Relaxed point defects in SrHfSe3 (Pnma)

Each is one defect in a periodic cell, named by the atoms that it adds and removes. Nearby atoms may have rearranged, and its site needn't be the most stable one. Unless it was free, the lattice is the bulk crystal's, which may come from another functional.

Se in place of one Hf atom (Hf11Se37Sr12, charge -2), loosely relaxed in r2SCAN+rVV10:
60
Lattice="-7.4106 0 6.9447 0 -10.129 6.9447 7.4106 10.129 6.9447" pbc="T T T"
Se -0.14 0.349 2.154
Hf -0.004 -4.98 3.573
Se 0.064 -2.582 4.118
Se 2.417 0.43 4.732
Se 2.319 4.657 4.772
Se -1.503 0.437 5.618
Se -1.462 -5.613 5.692
Se -3.598 -2.562 6.267
Sr 0.644 2.4 6.45
Sr 0.539 -7.575 6.891
Hf -3.595 0.067 6.878
Hf -3.732 -5.069 7.002
Sr -0.656 -2.483 7.035
Hf 3.645 5.06 6.969
Se 3.493 2.538 7.664
Se -3.947 2.517 7.773
Se -5.805 -1.017 8.042
Se 1.391 -4.472 8.249
Se 1.415 -0.492 8.213
Se 1.422 5.614 8.272
Se 5.015 9.505 9.026
Se -2.274 -0.544 9.149
Se 5.087 5.509 9.148
Se -2.306 -4.495 9.18
Se -0.14 2.567 9.579
Se 0.07 -7.385 10.07
Sr 3.03 -2.458 10.129
Hf -0.041 0.063 10.342
Sr 3.035 7.513 10.292
Sr -4.413 -2.516 10.368
Hf -0.027 5.057 10.448
Hf -0.036 -4.897 10.46
Sr 4.404 2.555 10.589
Sr -2.952 -7.603 10.687
Sr -3.033 2.539 10.699
Se 0.104 7.589 11.143
Se 0.158 -2.423 11.236
Se -5.143 -9.552 11.723
Se 2.271 0.591 11.652
Se 2.276 4.534 11.73
Se -5.117 -5.628 11.762
Se 5.975 0.507 12.571
Se -1.351 0.559 12.619
Se -1.433 -5.504 12.698
Se -1.409 4.519 12.651
Se 3.813 -2.545 13.086
Se -3.576 -2.548 13.29
Hf 3.684 -0.016 13.747
Sr 0.712 2.528 13.749
Hf -3.711 0.041 13.776
Hf -3.735 -5.083 13.943
Sr -0.731 7.414 14.107
Sr -0.674 -2.514 14.188
Se 3.654 2.502 14.642
Se 1.496 -0.555 15.2
Se 1.42 5.447 15.213
Se -2.243 -0.467 16.064
Se -2.316 -4.561 16.152
Se -0.097 2.521 16.677
Hf 0.023 0.035 17.342

Se in place of one Hf atom (Hf11Se37Sr12, charge -4), loosely relaxed in r2SCAN+rVV10:
60
Lattice="-7.4106 0 6.9447 0 -10.129 6.9447 7.4106 10.129 6.9447" pbc="T T T"
Hf -0.044 -5.036 3.594
Se 0.047 -2.602 4.123
Se 2.254 4.629 4.758
Se 2.285 0.552 4.896
Se -3.071 -2.874 5.521
Se -1.472 -5.789 5.728
Se -1.528 0.544 5.77
Sr 0.588 2.531 6.614
Sr 0.625 -7.633 6.851
Hf -3.756 -4.889 6.933
Hf 3.631 0.075 6.941
Hf -3.689 0.228 7.013
Hf 3.674 5.076 6.964
Sr -0.604 -2.328 7.108
Se -4.922 -1.993 7.126
Sr 6.749 7.792 7.557
Se 3.473 2.579 7.773
Se -3.9 2.698 7.799
Se 1.394 -4.38 8.244
Se 1.296 5.554 8.199
Se 1.439 -0.472 8.362
Se -6.057 -0.117 8.526
Se -2.366 -4.31 9.093
Se -2.276 -0.46 9.197
Se 5.041 5.529 9.168
Se 4.957 9.704 9.244
Se -0.188 2.554 9.673
Se -0.145 -7.45 9.777
Sr 2.868 7.609 9.915
Hf -0.08 -5.053 10.348
Sr 2.997 -2.495 10.343
Sr -4.519 -2.269 10.264
Hf -0.019 0.03 10.514
Hf -0.062 5.057 10.462
Sr -2.985 -7.703 10.671
Sr -3.091 2.499 10.72
Sr 4.323 2.499 10.719
Se 0.076 -2.467 11.226
Se 0.058 7.571 11.236
Se -5.2 -9.549 11.748
Se -5.137 -5.642 11.746
Se 2.167 4.493 11.737
Se 2.234 0.539 11.804
Se -1.494 -5.489 12.598
Se -1.51 4.497 12.618
Se 5.947 0.47 12.702
Se -1.433 0.581 12.697
Se -3.629 -2.473 13.18
Se 3.849 -2.506 13.304
Sr 0.644 2.542 13.8
Hf -3.755 -4.989 13.892
Hf 3.707 0.087 14.089
Sr -0.765 -2.485 14.164
Se 3.581 2.622 14.653
Se 1.287 -0.458 15.18
Se 1.246 5.312 15.196
Se -2.344 -4.486 16.116
Se -2.335 -0.509 16.156
Se -0.214 2.473 16.735
Hf -0.061 0.003 17.458

Se in place of one Hf atom (Hf11Se37Sr12, charge -6), loosely relaxed in r2SCAN+rVV10:
60
Lattice="-7.4106 0 6.9447 0 -10.129 6.9447 7.4106 10.129 6.9447" pbc="T T T"
Hf -0.037 -5.045 3.538
Se 0.178 -2.602 3.941
Se 2.24 4.607 4.766
Se 2.242 0.6 4.942
Se -2.877 -2.524 5.541
Se -1.471 -5.632 5.723
Se -1.486 0.543 5.775
Sr 0.556 2.553 6.652
Sr 0.68 -7.567 6.844
Hf -3.817 -4.647 6.931
Sr -0.403 -2.32 6.941
Hf -3.785 -0.248 6.871
Hf 3.629 0.078 6.947
Hf 3.671 5.082 6.97
Se -5.148 -2.457 7.368
Se -3.68 2.602 7.51
Se 3.463 2.581 7.847
Sr 6.783 7.939 7.774
Se 1.296 5.576 8.222
Se 1.437 -4.397 8.268
Se 1.481 -0.473 8.406
Se -5.814 0.241 8.511
Se -2.344 -4.212 9.089
Se -2.17 -0.492 9.101
Se 5.022 5.553 9.18
Se 4.879 9.73 9.295
Se -0.292 -7.383 9.72
Se -0.182 2.557 9.706
Sr 2.839 7.599 10.077
Hf -0.129 -5.022 10.313
Sr -4.436 -2.055 10.27
Sr 3.01 -2.529 10.383
Hf -0.047 0.007 10.493
Sr -3.189 2.464 10.522
Hf -0.091 5.064 10.485
Sr -3.018 -7.765 10.797
Sr 4.315 2.567 10.835
Se 0.116 -2.454 11.272
Se -0.047 7.548 11.261
Se -5.267 -9.672 11.73
Se -5.144 -5.65 11.721
Se 2.193 4.61 11.724
Se 2.238 0.542 11.803
Se -1.449 -5.409 12.594
Se -1.561 4.391 12.584
Se 5.954 0.493 12.745
Se -1.476 0.588 12.659
Se -3.666 -2.474 13.195
Se 3.911 -2.509 13.318
Sr 0.654 2.46 13.779
Hf -3.745 -5.098 13.876
Hf 3.689 0.134 14.112
Sr -0.804 -2.525 14.171
Se 3.599 2.646 14.651
Se 1.263 -0.517 15.175
Se 1.164 5.044 15.172
Se -2.363 -4.534 16.118
Se -2.363 -0.55 16.155
Se -0.294 2.414 16.733
Hf -0.122 -0.029 17.441

Se in place of one Hf atom (Hf11Se37Sr12, charge -1, atomic moments summing to 0.7 μB), loosely relaxed in r2SCAN+rVV10:
60
Lattice="-7.4106 0 6.9447 0 -10.129 6.9447 7.4106 10.129 6.9447" pbc="T T T"
Se -0.01 -0.055 3.098
Hf -0.014 -5.024 3.528
Se 0.132 -2.683 4.357
Se 2.316 0.542 4.713
Se 2.269 4.552 4.754
Se -1.432 0.495 5.641
Se -1.494 -5.618 5.684
Se -3.69 -2.508 6.349
Sr 0.689 -7.585 6.583
Sr 0.661 2.485 6.693
Hf -3.567 0.093 6.887
Hf 3.67 5.052 6.937
Hf -3.718 -5.063 7.003
Sr -0.715 -2.51 7.229
Se 3.576 2.53 7.648
Se -3.868 2.563 7.684
Se -6.046 -0.612 8.115
Se 1.471 -4.447 8.219
Se 1.434 -0.493 8.223
Se 1.426 5.582 8.249
Se 5.109 5.536 9.126
Se 5.112 9.548 9.137
Se -2.343 -4.473 9.175
Se -2.293 -0.472 9.154
Se -0.199 -7.384 9.454
Se -0.098 2.549 9.687
Sr -4.455 -2.472 10.207
Sr 3.048 -2.495 10.178
Sr 3.063 7.525 10.308
Hf -0.005 -5.072 10.386
Hf -0.01 0.007 10.406
Hf -0.003 5.062 10.419
Sr -2.985 -7.614 10.647
Sr 4.376 2.546 10.606
Sr -3.029 2.553 10.631
Se 0.117 -2.49 11.11
Se 0.106 7.59 11.133
Se -5.115 -9.645 11.712
Se -5.08 -5.602 11.687
Se 2.289 0.537 11.7
Se 2.278 4.561 11.722
Se -1.399 -5.571 12.608
Se -1.391 0.544 12.606
Se 5.982 0.497 12.602
Se -1.433 4.555 12.606
Se -3.531 -2.519 13.138
Se 3.788 -2.539 13.159
Sr 0.658 2.555 13.722
Hf -3.741 0.012 13.774
Hf 3.724 0.022 13.832
Hf -3.711 -5.036 13.877
Sr -0.637 -2.524 14.095
Sr -0.723 7.492 14.076
Se 3.566 2.518 14.637
Se 1.5 -0.559 15.217
Se 1.377 5.524 15.198
Se -2.259 -0.492 16.04
Se -2.277 -4.543 16.081
Se -0.089 2.506 16.712
Hf -0.004 -0.013 17.326

Se in place of one Hf atom (Hf11Se37Sr12, charge -3, atomic moments summing to 0.7 μB), relaxed in r2SCAN+rVV10:
60
Lattice="-7.4106 0 6.9447 0 -10.129 6.9447 7.4106 10.129 6.9447" pbc="T T T"
Hf -0.064 -5.011 3.617
Se 0.028 -2.578 4.143
Se 2.254 4.623 4.766
Se 2.287 0.534 4.864
Se -3.063 -2.855 5.563
Se -1.521 -5.707 5.727
Se -1.521 0.512 5.741
Sr 0.599 2.505 6.626
Sr 0.616 -7.588 6.809
Hf 3.634 0.077 6.93
Hf -3.812 -4.935 7.009
Hf -3.635 0.275 7.023
Hf 3.668 5.082 6.968
Se -4.879 -2.071 7.133
Sr -0.582 -2.35 7.151
Sr 6.709 7.769 7.498
Se 3.489 2.579 7.742
Se -3.907 2.694 7.819
Se 1.402 -4.406 8.246
Se 1.301 5.556 8.208
Se 1.441 -0.462 8.349
Se -6.05 -0.159 8.457
Se -2.364 -4.35 9.112
Se -2.288 -0.468 9.198
Se 5.026 5.544 9.182
Se 4.965 9.699 9.224
Se -0.182 2.557 9.685
Se -0.118 -7.508 9.757
Sr 2.857 7.63 9.914
Sr 3.003 -2.492 10.323
Sr -4.507 -2.313 10.299
Hf -0.052 -5.091 10.355
Hf -0.01 0.028 10.512
Hf -0.059 5.066 10.464
Sr -2.985 -7.706 10.655
Sr -3.077 2.508 10.746
Sr 4.308 2.522 10.691
Se 0.072 -2.49 11.195
Se 0.049 7.592 11.228
Se -5.138 -5.62 11.736
Se -5.189 -9.557 11.778
Se 2.233 0.545 11.796
Se 2.169 4.52 11.756
Se -1.489 -5.528 12.597
Se -1.5 4.527 12.631
Se 5.931 0.513 12.691
Se -1.428 0.561 12.688
Se -3.616 -2.477 13.2
Se 3.816 -2.501 13.292
Sr 0.621 2.537 13.794
Hf -3.738 -4.981 13.885
Hf 3.697 0.072 14.074
Sr -0.741 -2.474 14.158
Se 3.557 2.621 14.658
Se 1.286 -0.43 15.188
Se 1.218 5.335 15.216
Se -2.334 -4.489 16.11
Se -2.333 -0.492 16.145
Se -0.2 2.502 16.757
Hf -0.069 0.018 17.462

Se in place of one Hf atom (Hf11Se37Sr12, charge -5, atomic moments summing to 0.7 μB), loosely relaxed in r2SCAN+rVV10:
60
Lattice="-7.4106 0 6.9447 0 -10.129 6.9447 7.4106 10.129 6.9447" pbc="T T T"
Hf -0.05 -5.038 3.576
Se 0.101 -2.587 4.013
Se 2.246 4.614 4.768
Se 2.263 0.579 4.911
Se -2.897 -2.556 5.539
Se -1.486 -5.665 5.745
Se -1.478 0.567 5.78
Sr 0.585 2.549 6.65
Sr 0.65 -7.609 6.831
Hf -3.789 -4.702 6.933
Hf -3.732 -0.151 6.877
Hf 3.633 0.072 6.93
Sr -0.428 -2.311 7.03
Hf 3.671 5.082 6.972
Se -5.059 -2.346 7.192
Se -3.776 2.584 7.598
Sr 6.75 7.869 7.703
Se 3.479 2.578 7.817
Se 1.294 5.568 8.215
Se 1.431 -4.41 8.267
Se 1.481 -0.451 8.407
Se -5.918 0.061 8.498
Se -2.347 -4.245 9.087
Se -2.214 -0.502 9.132
Se 5.021 5.547 9.189
Se 4.906 9.726 9.277
Se -0.225 -7.415 9.734
Se -0.171 2.557 9.706
Sr 2.838 7.613 10.024
Hf -0.102 -5.043 10.333
Sr -4.479 -2.161 10.264
Sr 3.017 -2.522 10.371
Hf -0.038 0.013 10.505
Hf -0.082 5.068 10.476
Sr -3.141 2.485 10.591
Sr -2.999 -7.748 10.754
Sr 4.306 2.558 10.795
Se -0.036 7.563 11.247
Se 0.111 -2.462 11.253
Se -5.243 -9.645 11.723
Se -5.147 -5.646 11.728
Se 2.201 4.616 11.725
Se 2.23 0.55 11.811
Se -1.469 -5.454 12.596
Se -1.537 4.44 12.601
Se 5.934 0.491 12.72
Se -1.456 0.584 12.676
Se -3.66 -2.487 13.192
Se 3.878 -2.504 13.322
Sr 0.649 2.514 13.796
Hf -3.746 -5.094 13.889
Hf 3.684 0.134 14.111
Sr -0.795 -2.513 14.164
Se 3.581 2.66 14.664
Se 1.262 -0.488 15.176
Se 1.182 5.174 15.205
Se -2.359 -4.537 16.116
Se -2.356 -0.532 16.148
Se -0.267 2.445 16.745
Hf -0.115 -0.016 17.443

Sr in place of one Se atom (Hf12Se35Sr13, charge +2), loosely relaxed in r2SCAN+rVV10:
60
Lattice="-7.4106 0 6.9447 0 -10.129 6.9447 7.4106 10.129 6.9447" pbc="T T T"
Hf -0.048 -0.018 3.501
Se 0.116 -2.519 4.195
Se 2.28 0.473 4.772
Se 2.294 4.635 4.754
Se -1.389 -5.621 5.673
Se -1.472 0.551 5.705
Se -3.51 -2.646 6.08
Sr 0.902 2.555 6.577
Sr 0.775 -7.588 6.739
Hf -3.884 -0.292 6.794
Hf 3.684 0.003 7.023
Hf 3.713 5.171 6.985
Sr -0.644 -2.552 7.17
Se 3.738 2.558 7.567
Sr -2.267 2.515 7.846
Se 1.419 -4.622 8.223
Se 1.424 -0.523 8.248
Se -5.996 -0.441 8.232
Se 1.411 5.528 8.219
Se -2.291 -4.549 9.122
Se -2.387 -0.334 9.095
Se 5.131 9.625 9.139
Se 5.1 5.616 9.163
Se -0.091 -7.605 9.73
Se -0.035 2.518 9.764
Sr -4.403 -2.532 10.127
Sr 2.968 7.631 10.11
Sr 3.026 -2.575 10.247
Hf -0.04 -5.094 10.41
Hf 0.002 5.09 10.441
Hf 7.356 5.078 10.412
Hf -0.021 -0.052 10.452
Sr -3.059 -7.61 10.592
Sr 4.356 2.529 10.645
Se 0.023 7.605 11.028
Se 0.053 -2.568 11.09
Sr -2.949 2.54 11.261
Se -5.148 -9.631 11.648
Se -5.132 -5.577 11.637
Se 2.27 0.489 11.698
Se 2.262 4.549 11.69
Se -1.479 -5.633 12.629
Se 6.014 0.528 12.616
Se -1.347 0.407 12.683
Se -1.351 4.677 12.68
Se -3.499 -2.432 13.036
Se 3.826 -2.496 13.192
Hf -3.868 -4.788 13.727
Sr 0.68 2.532 13.696
Hf 3.694 0.024 13.88
Hf 3.692 5.002 13.892
Sr -0.631 -2.537 14.146
Sr -0.639 7.635 14.061
Se 3.607 2.524 14.58
Se 1.418 -0.481 15.164
Se 1.436 5.586 15.169
Se -2.396 -4.764 16.03
Se -2.331 -0.533 16.1
Se -0.144 2.55 16.634
Hf -0.046 0.041 17.347

Sr in place of one Se atom (Hf12Se35Sr13, charge +4), loosely relaxed in r2SCAN+rVV10:
60
Lattice="-7.4106 0 6.9447 0 -10.129 6.9447 7.4106 10.129 6.9447" pbc="T T T"
Hf -0.026 -0.007 3.503
Se 0.122 -2.506 4.19
Se 2.256 0.504 4.787
Se 2.253 4.651 4.779
Se -1.443 -5.567 5.66
Se -1.532 0.584 5.715
Se -3.491 -2.741 5.983
Sr 0.858 2.567 6.625
Sr 0.518 -7.612 6.725
Hf -3.817 -0.472 6.734
Hf 3.696 5.172 7.018
Hf 3.659 0.058 7.07
Sr -0.624 -2.613 7.2
Se 3.733 2.573 7.585
Sr -2.462 2.525 7.842
Se 1.46 -4.701 8.223
Se 1.405 -0.527 8.224
Se -5.957 -0.361 8.203
Se 1.386 5.507 8.233
Se -2.435 -0.328 9.034
Se -2.323 -4.589 9.122
Se 5.136 9.639 9.123
Se 5.103 5.612 9.172
Se -0.172 2.519 9.699
Se -0.106 -7.605 9.755
Sr 2.958 7.631 10.04
Sr -4.409 -2.509 10.082
Sr 2.996 -2.566 10.28
Hf -0.04 -5.107 10.424
Hf 7.362 5.084 10.429
Sr -3.077 -7.607 10.494
Hf -0.016 -0.026 10.459
Hf 0 5.099 10.472
Sr 4.331 2.533 10.648
Se -0.026 -2.568 11
Se 0.028 7.612 11.03
Sr -2.971 2.566 11.322
Se -5.136 -9.575 11.73
Se 2.234 0.48 11.686
Se 2.215 4.512 11.705
Se -5.122 -5.634 11.751
Se 5.952 0.491 12.58
Se -1.535 -5.641 12.655
Se -1.366 0.401 12.665
Se -1.369 4.698 12.688
Se -3.46 -2.344 12.948
Se 3.799 -2.511 13.215
Hf -3.824 -4.605 13.714
Sr 0.629 2.524 13.729
Hf 3.689 -0.015 13.872
Hf 3.662 4.936 13.927
Sr -0.584 -2.512 14.107
Sr -0.637 7.649 14.074
Se 3.584 2.491 14.53
Se 1.408 -0.44 15.186
Se 1.427 5.591 15.196
Se -2.447 -4.752 16.013
Se -2.335 -0.545 16.101
Se -0.129 2.556 16.692
Hf -0.055 0.038 17.334

Sr in place of one Se atom (Hf12Se35Sr13, charge +3, atomic moments summing to 0.4 μB), loosely relaxed in r2SCAN+rVV10:
60
Lattice="-7.4106 0 6.9447 0 -10.129 6.9447 7.4106 10.129 6.9447" pbc="T T T"
Hf -0.036 -0.015 3.502
Se 0.12 -2.514 4.194
Se 2.287 0.475 4.785
Se 2.292 4.645 4.758
Se -1.399 -5.603 5.669
Se -1.484 0.559 5.712
Se -3.508 -2.666 6.068
Sr 0.897 2.564 6.57
Sr 0.706 -7.603 6.742
Hf -3.865 -0.335 6.774
Hf 3.684 0.024 7.048
Hf 3.705 5.173 6.995
Sr -0.635 -2.572 7.182
Se 3.74 2.559 7.569
Sr -2.286 2.516 7.852
Se 1.438 -4.646 8.221
Se 1.422 -0.526 8.237
Se -5.983 -0.425 8.225
Se 1.403 5.522 8.227
Se -2.294 -4.568 9.128
Se -2.394 -0.328 9.073
Se 5.142 9.628 9.135
Se 5.106 5.616 9.163
Se -0.086 -7.603 9.749
Se -0.043 2.513 9.751
Sr -4.397 -2.524 10.111
Sr 2.972 7.631 10.097
Sr 3.02 -2.574 10.256
Hf -0.035 -5.097 10.414
Hf 7.362 5.083 10.412
Sr -3.056 -7.612 10.547
Hf -0.012 -0.043 10.455
Hf 0.005 5.092 10.457
Sr 4.35 2.531 10.644
Se 0.02 7.603 11.02
Se 0.028 -2.568 11.061
Sr -2.944 2.551 11.279
Se -5.142 -9.611 11.664
Se -5.124 -5.601 11.677
Se 2.268 0.479 11.696
Se 2.256 4.546 11.703
Se -1.499 -5.637 12.639
Se 6.006 0.523 12.604
Se -1.351 0.4 12.679
Se -1.349 4.682 12.687
Se -3.484 -2.411 13.009
Se 3.828 -2.504 13.196
Hf -3.849 -4.719 13.721
Sr 0.668 2.524 13.701
Hf 3.705 0.007 13.874
Hf 3.695 4.975 13.904
Sr -0.61 -2.522 14.137
Sr -0.63 7.637 14.062
Se 3.602 2.513 14.561
Se 1.425 -0.466 15.171
Se 1.44 5.587 15.176
Se -2.415 -4.775 16.024
Se -2.331 -0.537 16.112
Se -0.133 2.554 16.651
Hf -0.045 0.043 17.335

Sr in place of one Hf atom (Hf11Se36Sr13, charge -2), relaxed in r2SCAN+rVV10:
60
Lattice="-7.4106 0 6.9447 0 -10.129 6.9447 7.4106 10.129 6.9447" pbc="T T T"
Hf 0.011 -5.074 3.508
Sr 0 -0.002 3.471
Se 0.194 -2.733 4.369
Se 2.485 0.582 4.814
Se 2.28 4.547 4.754
Se -1.45 -5.689 5.665
Se -1.496 0.657 5.852
Se -3.485 -2.559 6.154
Sr 0.67 -7.677 6.644
Sr 0.72 2.543 6.726
Hf -3.689 -5.042 6.94
Hf -3.705 -0.003 6.941
Hf 3.707 5.063 6.94
Sr -0.667 -2.456 7.243
Se -3.923 2.555 7.731
Se 3.625 2.556 7.719
Se -5.912 -0.661 8.036
Se 1.452 -4.447 8.219
Se 1.447 -0.46 8.24
Se 1.416 5.573 8.218
Se -2.32 -4.467 9.129
Se 5.133 5.579 9.127
Se 4.929 9.543 9.067
Se -2.298 -0.492 9.189
Se -0.191 -7.401 9.517
Se -0.1 2.547 9.687
Sr -4.403 -2.502 10.203
Sr 3.025 -2.511 10.157
Sr 2.995 7.555 10.195
Hf -0.009 -5.06 10.376
Hf -0.008 0.008 10.423
Hf 0.003 5.062 10.413
Sr -3.003 -7.632 10.627
Sr -2.992 2.572 10.635
Sr 4.389 2.507 10.668
Se 0.118 -2.506 11.119
Se 0.103 7.578 11.142
Se -5.11 -9.639 11.641
Se -5.088 -5.668 11.7
Se 2.27 0.53 11.695
Se 2.288 4.552 11.685
Se -1.412 -5.559 12.602
Se -1.349 0.537 12.641
Se 5.966 0.458 12.588
Se -1.411 4.553 12.61
Se 3.79 -2.558 13.107
Se -3.58 -2.532 13.177
Sr 0.691 2.553 13.694
Hf -3.718 -5.092 13.89
Hf -3.668 0.018 13.874
Hf 3.669 -0.021 13.898
Sr -0.688 -2.558 14.077
Sr -0.716 7.583 14.102
Se 3.582 2.529 14.598
Se 1.351 -0.542 15.131
Se 1.415 5.556 15.171
Se -2.283 -4.555 16.089
Se -2.266 -0.533 16.078
Se -0.113 2.5 16.653
Hf 0.011 -0.013 17.35

Hf in place of one Se atom (Hf13Se35Sr12, charge +2, atomic moments summing to 1.4 μB), loosely relaxed in r2SCAN+rVV10:
60
Lattice="-7.4106 0 6.9447 0 -10.129 6.9447 7.4106 10.129 6.9447" pbc="T T T"
Hf -0.041 -0.022 3.491
Se 0.123 -2.505 4.244
Se 2.306 0.409 4.765
Se 2.297 4.662 4.752
Se -1.411 -5.574 5.684
Se -1.452 0.638 5.762
Se -3.539 -2.516 6.263
Sr 0.969 2.534 6.526
Sr 0.733 -7.594 6.792
Hf -3.85 -0.016 6.877
Hf -3.734 -5.045 6.958
Hf 3.74 5.154 6.974
Sr -0.652 -2.579 7.218
Se 3.771 2.536 7.543
Hf -2.164 2.51 7.655
Se 1.389 -4.687 8.223
Se 1.435 -0.546 8.231
Se 1.438 5.55 8.222
Se -6.022 -0.426 8.261
Se -2.369 -0.037 9.098
Se -2.318 -4.575 9.185
Se 5.106 5.65 9.152
Se 5.113 9.621 9.163
Se -0.123 2.516 9.542
Se -0.108 -7.621 9.767
Sr 3.047 -2.658 10.153
Sr -4.346 -2.444 10.205
Sr 2.973 7.617 10.246
Hf -0.023 -5.12 10.407
Hf 0.04 -0.027 10.429
Hf 0.001 5.073 10.404
Hf 7.354 5.1 10.43
Sr -3.091 -7.622 10.555
Sr 4.338 2.567 10.634
Se 0.017 -2.563 11.037
Se -0.05 7.592 10.961
Sr -3.014 2.527 11.08
Se -5.181 -9.605 11.678
Se -5.162 -5.634 11.656
Se 2.264 0.524 11.69
Se 2.254 4.587 11.695
Se -1.344 0.416 12.637
Se 6.007 0.536 12.62
Se -1.35 4.636 12.639
Se -1.437 -5.726 12.7
Se 3.829 -2.491 13.136
Se -3.516 -2.586 13.211
Sr 0.663 2.534 13.714
Hf -3.837 -5.086 13.781
Hf -3.685 -0.065 13.914
Hf 3.699 0.023 13.893
Sr -0.631 7.644 14.023
Sr -0.597 -2.517 14.111
Se 3.604 2.552 14.539
Se 1.434 -0.473 15.187
Se 1.433 5.631 15.214
Se -2.389 -5.075 16.034
Se -2.335 -0.516 16.103
Se -0.172 2.568 16.632
Hf -0.061 0.065 17.339

Hf in place of one Se atom (Hf13Se35Sr12, charge +4, atomic moments summing to 1.2 μB), loosely relaxed in r2SCAN+rVV10:
60
Lattice="-7.4106 0 6.9447 0 -10.129 6.9447 7.4106 10.129 6.9447" pbc="T T T"
Hf -0.046 -0.018 3.494
Se 0.113 -2.493 4.226
Se 2.277 0.405 4.785
Se 2.262 4.692 4.763
Se -1.445 -5.535 5.672
Se -1.505 0.682 5.789
Se -3.52 -2.546 6.246
Sr 0.999 2.553 6.53
Sr 0.586 -7.592 6.758
Hf -3.906 -0.159 6.843
Hf 3.704 -0.021 7.008
Hf 3.714 5.173 7.004
Sr -0.618 -2.654 7.203
Se 3.789 2.545 7.549
Hf -2.197 2.518 7.663
Se 1.396 -4.741 8.224
Se 1.413 -0.556 8.213
Se -6.046 -0.399 8.244
Se 1.406 5.542 8.23
Se -2.498 0.144 9.097
Se -2.507 4.876 9.097
Se -2.342 -4.611 9.196
Se 5.086 5.657 9.156
Se 5.102 9.625 9.174
Se -0.145 2.515 9.481
Se -0.119 -7.627 9.774
Sr 3.029 -2.638 10.168
Sr -4.353 -2.441 10.191
Sr 2.946 7.624 10.228
Hf -0.026 -5.141 10.414
Hf 0.053 -0.01 10.436
Hf 0.017 5.069 10.444
Hf 7.339 5.109 10.419
Sr -3.112 -7.62 10.499
Sr 4.311 2.563 10.644
Se -0.059 -2.559 10.932
Se -0.106 7.585 10.918
Sr -3.012 2.537 11.215
Se -5.201 -9.578 11.705
Se -5.18 -5.658 11.686
Se 2.238 0.503 11.686
Se 2.226 4.584 11.706
Se -1.353 0.392 12.622
Se 5.97 0.509 12.612
Se -1.474 -5.746 12.726
Se -1.363 4.666 12.65
Se 3.798 -2.496 13.143
Se -3.461 -2.55 13.18
Hf -3.87 -4.945 13.748
Sr 0.624 2.529 13.743
Hf 3.695 -0.006 13.904
Hf 3.667 5.024 13.943
Sr -0.518 -2.455 14.044
Sr -0.646 7.638 14.007
Se 3.588 2.532 14.501
Se 1.434 -0.43 15.217
Se 1.428 5.641 15.219
Se -2.358 -0.505 16.106
Se -0.182 2.578 16.669
Hf -0.094 0.068 17.334

Hf in place of one Se atom (Hf13Se35Sr12, charge +6), loosely relaxed in r2SCAN+rVV10:
60
Lattice="-7.4106 0 6.9447 0 -10.129 6.9447 7.4106 10.129 6.9447" pbc="T T T"
Hf -0.009 -0.06 3.438
Se 0.098 -2.512 4.188
Se 2.275 0.308 4.766
Se 2.232 4.823 4.771
Se -1.467 -5.521 5.663
Se -1.549 0.69 5.871
Se -3.538 -2.603 6.23
Sr 0.99 2.55 6.23
Sr 0.473 -7.594 6.789
Hf -3.903 -0.268 6.763
Sr -0.603 -2.686 7.148
Hf 3.649 0.023 7.052
Hf 3.668 5.198 7.059
Se 3.673 2.563 7.548
Hf -1.799 2.518 7.923
Se 1.421 -4.724 8.207
Se 1.389 -0.592 8.207
Se -6.038 -0.423 8.209
Se 1.37 5.588 8.235
Se -2.686 0.405 9.094
Se -2.628 4.682 9.084
Se -2.337 -4.643 9.192
Se 5.081 5.625 9.168
Se 5.109 9.629 9.196
Se 0.23 2.524 9.435
Se -0.063 -7.626 9.868
Sr 3.017 -2.554 10.224
Sr -4.372 -2.505 10.162
Sr 2.948 7.617 10.2
Hf -0.002 -5.1 10.351
Hf 7.34 5.086 10.404
Sr -3.09 -7.626 10.493
Hf 0.097 0.004 10.476
Hf 0.055 5.09 10.502
Sr 4.313 2.549 10.628
Se -0.133 -2.528 10.863
Se -0.115 7.581 10.934
Sr -3.129 2.567 11.304
Se -5.196 -9.556 11.728
Se -5.167 -5.666 11.711
Se 2.246 0.475 11.702
Se 2.221 4.562 11.719
Se -1.389 0.429 12.571
Se 5.955 0.484 12.602
Se -1.401 4.647 12.621
Se -1.541 -5.781 12.789
Se -3.429 -2.488 13.135
Se 3.796 -2.493 13.181
Hf -3.865 -4.813 13.684
Sr 0.603 2.528 13.777
Hf 3.723 -0.026 13.939
Sr -0.459 -2.39 13.981
Hf 3.676 4.961 13.964
Sr -0.652 7.599 14.021
Se 3.588 2.506 14.504
Se 1.449 -0.412 15.243
Se 1.426 5.608 15.217
Se -2.343 -0.498 16.07
Se -0.163 2.565 16.708
Hf -0.097 0.053 17.336
